Relaxed structures: RbMgP

In RbMgP, every P atom was replaced by As or Bi. Each began in the structure of RbMgP, and the atoms and the lattice relaxed within its symmetry.

RbMgP (P4/nmm), relaxed in PBEsol+D3 (GPAW):
{"group": "P4/nmm", "origin": 2, "cell": {"a": 4.436, "c": 7.749}, "sites": [["Mg", "2a", 0.25, 0.75, 0], ["P", "2c", 0.25, 0.25, 0.1796], ["Rb", "2c", 0.25, 0.25, 0.6366]]}

RbMgP (P4/nmm), relaxed in BLYP (SIESTA):
{"group": "P4/nmm", "origin": 2, "cell": {"a": 4.578, "c": 8.376}, "sites": [["Mg", "2a", 0.25, 0.75, 0], ["P", "2c", 0.25, 0.25, 0.1706], ["Rb", "2c", 0.25, 0.25, 0.651]]}

RbMgAs (P4/nmm), relaxed in PBEsol+D3 (GPAW):
{"group": "P4/nmm", "origin": 2, "cell": {"a": 4.545, "c": 7.956}, "sites": [["As", "2c", 0.25, 0.25, 0.1846], ["Mg", "2a", 0.25, 0.75, 0], ["Rb", "2c", 0.25, 0.25, 0.6388]]}

RbMgAs (P4/nmm), relaxed in BLYP (SIESTA):
{"group": "P4/nmm", "origin": 2, "cell": {"a": 4.696, "c": 8.495}, "sites": [["As", "2c", 0.25, 0.25, 0.1767], ["Mg", "2a", 0.25, 0.75, 0], ["Rb", "2c", 0.25, 0.25, 0.6498]]}

RbMgBi (P4/nmm), relaxed in PBEsol+D3 (GPAW):
{"group": "P4/nmm", "origin": 2, "cell": {"a": 4.897, "c": 8.567}, "sites": [["Bi", "2c", 0.25, 0.25, 0.1979], ["Mg", "2a", 0.25, 0.75, 0], ["Rb", "2c", 0.25, 0.25, 0.6466]]}

RbMgBi (P4/nmm), relaxed in BLYP (SIESTA):
{"group": "P4/nmm", "origin": 2, "cell": {"a": 5.095, "c": 9.026}, "sites": [["Bi", "2c", 0.25, 0.25, 0.1923], ["Mg", "2a", 0.25, 0.75, 0], ["Rb", "2c", 0.25, 0.25, 0.6522]]}

RbMgAs (P4/nmm), held on the lattice of RbMgP, relaxed in r2SCAN (VASP):
{"group": "P4/nmm", "origin": 2, "cell": {"a": 4.492, "c": 7.943}, "sites": [["As", "2c", 0.25, 0.25, 0.1845], ["Mg", "2a", 0.25, 0.75, 0], ["Rb", "2c", 0.25, 0.25, 0.6363]]}

RbMgAs (P4/nmm), held on the lattice of RbMgP, relaxed in PBEsol (VASP):
{"group": "P4/nmm", "origin": 2, "cell": {"a": 4.469, "c": 7.864}, "sites": [["As", "2c", 0.25, 0.25, 0.189], ["Mg", "2a", 0.25, 0.75, 0], ["Rb", "2c", 0.25, 0.25, 0.6382]]}

RbMgAs (P4/nmm), held on the lattice of RbMgP, relaxed in PBEsol+D3 (GPAW):
{"group": "P4/nmm", "origin": 2, "cell": {"a": 4.435, "c": 7.748}, "sites": [["As", "2c", 0.25, 0.25, 0.1905], ["Mg", "2a", 0.25, 0.75, 0], ["Rb", "2c", 0.25, 0.25, 0.6334]]}

RbMgAs (P4/nmm), held on the lattice of RbMgP, relaxed in BLYP (SIESTA):
{"group": "P4/nmm", "origin": 2, "cell": {"a": 4.578, "c": 8.376}, "sites": [["As", "2c", 0.25, 0.25, 0.1824], ["Mg", "2a", 0.25, 0.75, 0], ["Rb", "2c", 0.25, 0.25, 0.6434]]}
